Relaxed point defects in SiS2 (I-42d)

Each is one defect in a periodic cell, named by the atoms that it adds and removes. Nearby atoms may have rearranged, and its site needn't be the most stable one. Unless it was free, the lattice is the bulk crystal's, which may come from another functional.

Cr in place of one Si atom (CrS32Si15, charge -3, atomic moments summing to 3.7 μB), relaxed in r2SCAN:
48
Lattice="-11.1059 0 0 0 -11.1059 0 -5.5529 -5.5529 8.6998" pbc="T T T"
Si -5.554 -5.552 0.001
Si -0.012 -5.544 -0.001
Si -5.543 -0.005 0.001
S -4.356 -9.74 1.148
S -9.71 -9.559 1.148
S -6.752 -6.957 1.075
S -1.161 -6.932 1.1
S -9.969 -4.158 1.098
S -4.355 -4.169 1.096
S -6.745 -1.393 1.119
S -1.439 -1.535 1.179
Si -10.938 -8.321 2.142
Si -11.287 -2.768 2.149
Si -5.543 -8.325 2.206
Si -5.565 -2.786 2.21
S -9.765 -12.691 3.163
S -12.44 -9.514 3.176
S -4.183 -12.747 3.344
S -6.942 -9.47 3.319
S -4.137 -7.123 3.258
S -6.971 -3.982 3.265
S -9.74 -7.012 3.387
S -12.467 -4.076 3.408
Si -13.777 -8.327 4.295
Si -8.437 -2.778 4.302
Si -8.336 -8.224 4.39
Si -13.888 -2.881 4.411
S -12.569 -6.918 5.289
S -9.638 -4.196 5.304
S -12.682 -12.52 5.445
S -7.195 -12.485 5.366
S -9.546 -9.691 5.422
S -3.924 -9.72 5.363
S -7.14 -6.903 5.521
S -3.966 -4.225 5.535
Si -13.883 -11.107 6.49
Si -8.344 -11.089 6.482
Si -8.322 -5.38 6.545
Si -13.867 -5.723 6.555
S -7.074 -15.246 7.514
S -12.47 -15.509 7.592
S -15.281 -12.287 7.573
S -9.708 -12.298 7.615
S -12.499 -9.907 7.613
S -6.937 -9.908 7.556
S -15.075 -6.972 7.564
S -9.705 -6.703 7.602
Cr -5.558 -5.586 8.692

Cr in place of one Si atom (CrS32Si15, charge -1, atomic moments summing to 2.6 μB), relaxed in r2SCAN:
48
Lattice="-11.1059 0 0 0 -11.1059 0 -5.5529 -5.5529 8.6998" pbc="T T T"
Si -5.547 -11.104 0.034
Si -5.558 -5.553 0.015
S -9.89 -9.687 1.058
S -6.758 -6.955 1.095
S -1.2 -6.929 1.092
S -9.925 -4.189 1.102
S -4.356 -4.168 1.108
S -6.746 -1.383 1.141
S -1.225 -1.422 1.052
S -4.355 -9.736 1.164
Si -11.061 -8.339 2.135
Si -11.162 -2.764 2.134
Si -5.554 -8.324 2.215
Si -5.555 -2.781 2.215
S -9.73 -12.664 3.197
S -12.477 -9.542 3.215
S -4.168 -12.702 3.322
S -6.942 -9.506 3.325
S -9.721 -7.099 3.272
S -4.151 -7.114 3.275
S -12.496 -4.003 3.279
S -6.951 -3.988 3.282
Si -13.822 -8.323 4.32
Si -8.397 -2.779 4.314
Si -8.343 -8.282 4.379
Si -13.88 -2.822 4.383
S -12.576 -6.925 5.325
S -9.637 -4.185 5.317
S -7.182 -12.509 5.418
S -9.55 -9.704 5.441
S -3.938 -9.705 5.414
S -12.677 -12.514 5.454
S -7.171 -6.879 5.485
S -3.937 -4.238 5.489
Si -13.877 -11.105 6.52
Si -8.348 -11.101 6.517
Si -13.795 -5.65 6.545
Si -8.406 -5.446 6.536
S -12.44 -15.463 7.602
S -7.185 -15.296 7.65
S -15.278 -12.306 7.588
S -9.717 -12.308 7.63
S -12.494 -9.9 7.624
S -6.937 -9.901 7.578
S -9.74 -6.738 7.615
S -14.984 -6.904 7.688
Cr -5.55 -5.556 8.479
Si -5.562 -11.106 8.69

Cr in place of one Si atom (CrS32Si15, charge +1, atomic moments summing to 1 μB), relaxed in r2SCAN:
48
Lattice="-11.1059 0 0 0 -11.1059 0 -5.5529 -5.5529 8.6998" pbc="T T T"
Si -5.563 -11.098 0.007
S -9.932 -9.734 1.123
S -4.347 -9.72 1.089
S -1.225 -6.952 1.054
S -6.769 -6.946 1.084
S -9.9 -4.154 1.061
S -4.363 -4.166 1.092
S -6.779 -1.39 1.068
S -1.189 -1.365 1.127
Si -11.138 -8.276 2.212
Si -5.555 -8.319 2.173
Si -11.089 -2.819 2.211
Si -5.569 -2.772 2.167
S -4.168 -12.66 3.239
S -9.71 -7.096 3.249
S -12.518 -3.999 3.247
S -9.725 -12.67 3.263
S -12.481 -9.528 3.279
S -6.941 -9.537 3.258
S -4.156 -7.116 3.256
S -6.949 -3.974 3.273
Si -8.336 -8.335 4.337
Si -2.792 -2.762 4.328
Si -8.332 -13.868 4.355
Si -2.788 -8.331 4.353
S -12.683 -12.506 5.431
S -9.55 -9.714 5.422
S -3.993 -9.721 5.436
S -12.656 -6.956 5.438
S -7.14 -6.932 5.419
S -3.987 -4.175 5.403
S -9.572 -4.145 5.429
S -7.13 -12.495 5.455
Si -13.884 -11.11 6.521
Si -8.345 -11.092 6.527
Si -8.387 -5.567 6.473
Si -13.833 -5.519 6.468
S -6.919 -15.468 7.551
S -12.505 -15.431 7.621
S -15.274 -12.318 7.614
S -9.719 -12.304 7.615
S -12.497 -9.898 7.599
S -6.944 -9.88 7.604
S -9.704 -6.757 7.638
S -15.284 -6.727 7.551
Si -11.118 -11.103 8.697
Si -5.561 -11.1 8.678
Cr -5.556 -5.552 8.687

Cr in place of one Si atom (CrS64Si31, charge +2), relaxed in r2SCAN:
96
Lattice="0 -11.1059 -8.6998 -11.1059 0 -8.6998 11.1059 0 -8.6998" pbc="T T T"
S -1.372 -9.529 -22.791
Si -2.789 -8.318 -21.712
Si 2.789 -8.325 -21.723
S -3.992 -9.73 -20.66
S 1.575 -9.701 -20.641
S -1.569 -6.932 -20.645
Si 2.784 -11.103 -19.563
S -1.393 -9.902 -18.483
S 4.191 -9.896 -18.494
S -4.159 -6.757 -18.489
S 1.396 -6.752 -18.481
S -1.385 -4.325 -18.488
S -6.997 -9.891 -18.432
Si 5.558 -11.095 -17.385
Si -0.007 -5.553 -17.415
Si 5.556 -5.552 -17.394
S 1.217 -4.108 -16.367
S -9.952 -9.734 -16.304
S -4.352 -9.713 -16.321
S 1.207 -9.71 -16.318
S 6.784 -9.717 -16.312
S -6.766 -6.936 -16.316
S -1.209 -6.918 -16.307
S 4.352 -6.944 -16.312
S -4.336 -4.171 -16.317
S -1.146 -1.365 -16.3
Si -5.562 -8.325 -15.234
Si -0.001 -8.325 -15.239
Si 5.569 -8.321 -15.23
Si -5.539 -2.782 -15.235
Si 5.543 -2.784 -15.229
Si 11.064 -8.258 -15.136
Si 0.047 -2.846 -15.137
S -1.402 -9.533 -14.159
S 4.175 -9.534 -14.157
S -6.961 -9.532 -14.148
S -9.695 -7.095 -14.135
S -4.182 -7.116 -14.135
S 1.379 -7.11 -14.141
S 6.958 -7.121 -14.136
S -6.919 -3.991 -14.136
S -1.406 -4.009 -14.139
S 4.153 -3.985 -14.138
S -4.14 -1.574 -14.149
S 1.38 -1.577 -14.091
Si -2.778 -8.319 -13.076
Si 2.79 -8.314 -13.088
Si -2.783 -2.781 -13.025
Si 2.795 -2.789 -13.011
S -4.006 -9.696 -11.962
S 1.578 -9.731 -12.009
S -1.571 -6.963 -11.951
S 3.986 -6.957 -11.962
S -7.113 -6.92 -11.966
S -3.988 -4.184 -11.967
S -9.528 -4.141 -11.951
S 7.125 -4.147 -11.96
S -7.094 -1.409 -11.964
S 3.998 -1.378 -11.959
S 1.573 -4.173 -11.945
S -1.569 -1.405 -11.943
Si 2.849 -11.061 -10.964
Si -2.779 -5.563 -10.866
Si 2.785 -5.567 -10.869
Si -8.321 -5.542 -10.865
Si 8.325 -5.539 -10.87
Si -2.778 -0.004 -10.864
S -1.363 -9.952 -9.797
S -4.167 -6.766 -9.783
S 1.388 -6.781 -9.789
S -1.391 -4.353 -9.78
S 4.162 -4.35 -9.787
S -6.933 -4.338 -9.782
S -9.735 -1.151 -9.796
S -4.186 -1.21 -9.796
S 1.399 -1.204 -9.783
S 7.002 -1.212 -9.734
Si 0.012 -5.553 -8.714
Si 5.555 -5.554 -8.705
Cr -11.101 0.001 -8.699
Si -5.551 -0.011 -8.686
Si 0.003 0 -8.7
S -1.212 -6.995 -7.664
S -4.346 -4.16 -7.612
S 1.213 -4.188 -7.607
S -6.778 -1.388 -7.611
S -1.202 -1.396 -7.617
S 4.358 -1.393 -7.621
Si 0.007 -2.78 -6.537
S -4.169 -1.571 -5.455
S 1.408 -1.571 -5.459
S -1.373 -3.994 -5.44
Si -2.784 -2.789 -4.386
Si 2.783 -2.787 -4.378
S -1.572 -1.372 -3.309
Si -2.84 -0.041 -2.261
